Relaxed structures from a DFT study of P on Se's site next to interstitial H in WSe2 (P63/mmc); 2H polytype, at the measured lattice

They can include metastable forms, forms that only their symmetry keeps from distorting, and reference structures, such as a clean host or a free molecule. Many lattices were held, and may come from another functional. Learned potentials proposed many of the starting structures, and made any amorphous part.

A supercell with the defect (1 H, 1 P, 79 Se and 40 W atoms), relaxed in r2SCAN:
121
Lattice="6.564 -11.3692 0 3.282 0 12.96 -11.487 -8.5269 0" pbc="T T T"
Se -1.645 -4.714 1.55
Se -3.291 -18.947 1.574
Se -4.926 -16.105 1.576
Se -1.646 -16.106 1.575
Se -6.571 -13.268 1.573
Se -3.287 -13.264 1.575
Se -0.004 -13.264 1.571
Se 3.279 -13.255 1.57
Se -8.219 -10.427 1.57
Se -4.947 -10.435 1.551
Se -1.626 -10.434 1.551
Se 1.645 -10.424 1.57
Se 4.922 -10.419 1.575
Se -6.589 -7.59 1.551
Se -3.287 -7.58 1.557
Se 0.015 -7.59 1.551
Se 3.283 -7.58 1.574
Se -4.929 -4.714 1.55
Se 1.635 -4.739 1.574
Se -0.005 -1.891 1.573
W -4.927 -18 3.246
W -1.643 -18.006 3.239
W -6.567 -15.159 3.246
W -3.286 -15.158 3.244
W 0.003 -15.157 3.238
W -8.211 -12.319 3.242
W -4.932 -12.312 3.239
W -1.641 -12.311 3.238
W 1.637 -12.316 3.241
W 4.92 -12.314 3.243
W -9.853 -9.474 3.243
W -6.573 -9.476 3.23
W -3.287 -9.51 3.211
W -0.001 -9.475 3.23
W 3.281 -9.474 3.244
W -4.958 -6.614 3.21
W -1.614 -6.614 3.21
W 1.634 -6.638 3.238
W -3.286 -3.786 3.23
W -0.011 -3.788 3.238
P -3.287 -7.579 4.604
Se -3.283 -18.949 4.912
Se -4.925 -16.105 4.915
Se -1.64 -16.107 4.907
Se -6.568 -13.262 4.912
Se -3.285 -13.258 4.907
Se -0.005 -13.264 4.91
Se 3.278 -13.266 4.907
Se -8.208 -10.422 4.907
Se -4.925 -10.409 4.903
Se -1.648 -10.408 4.903
Se 1.635 -10.42 4.908
Se 4.919 -10.422 4.915
Se -6.555 -7.583 4.903
Se -0.018 -7.582 4.903
Se 3.275 -7.579 4.913
Se -4.917 -4.746 4.902
Se -1.655 -4.746 4.902
Se 1.631 -4.74 4.907
Se -0.006 -1.897 4.912
H -3.284 -7.578 6.012
Se 6.565 -9.474 8.05
Se -1.641 -18.002 8.051
Se -3.281 -15.159 8.05
Se 0.001 -15.159 8.051
Se 3.283 -15.159 8.051
Se -4.923 -12.317 8.051
Se -1.64 -12.317 8.051
Se 1.642 -12.317 8.051
Se 4.924 -12.317 8.05
Se -6.564 -9.475 8.051
Se -3.281 -9.478 8.057
Se 0.001 -9.475 8.052
Se 3.282 -9.475 8.051
Se -4.925 -6.631 8.057
Se -1.637 -6.631 8.058
Se 1.641 -6.634 8.052
Se 4.924 -6.632 8.05
Se 0 -3.791 8.051
Se 3.282 -3.79 8.051
Se 1.642 -0.947 8.05
W -1.639 -16.107 9.72
W 1.642 -16.105 9.722
W -3.281 -13.264 9.72
W 0.001 -13.265 9.72
W 3.283 -13.264 9.72
W -4.924 -10.423 9.722
W -1.638 -10.423 9.723
W 1.642 -10.423 9.721
W 4.924 -10.422 9.719
W 8.206 -10.422 9.719
W -6.565 -7.581 9.722
W -3.281 -7.58 9.725
W 0.003 -7.582 9.723
W 3.284 -7.58 9.72
W 6.565 -7.58 9.719
W -1.641 -4.736 9.722
W 1.642 -4.738 9.72
W 4.924 -4.738 9.719
W 0.001 -1.895 9.719
W 3.282 -1.896 9.72
Se -1.641 -18.002 11.39
Se -3.281 -15.16 11.388
Se 0.001 -15.158 11.39
Se 3.283 -15.157 11.39
Se -4.923 -12.319 11.39
Se -1.639 -12.319 11.39
Se 1.643 -12.317 11.389
Se 4.925 -12.316 11.389
Se -6.565 -9.476 11.391
Se -3.281 -9.476 11.391
Se 0.003 -9.475 11.392
Se 3.285 -9.475 11.389
Se 6.565 -9.475 11.388
Se -4.924 -6.631 11.391
Se -1.639 -6.631 11.391
Se 1.644 -6.632 11.391
Se 4.925 -6.633 11.388
Se 0.002 -3.788 11.39
Se 3.283 -3.79 11.389
Se 1.642 -0.948 11.389
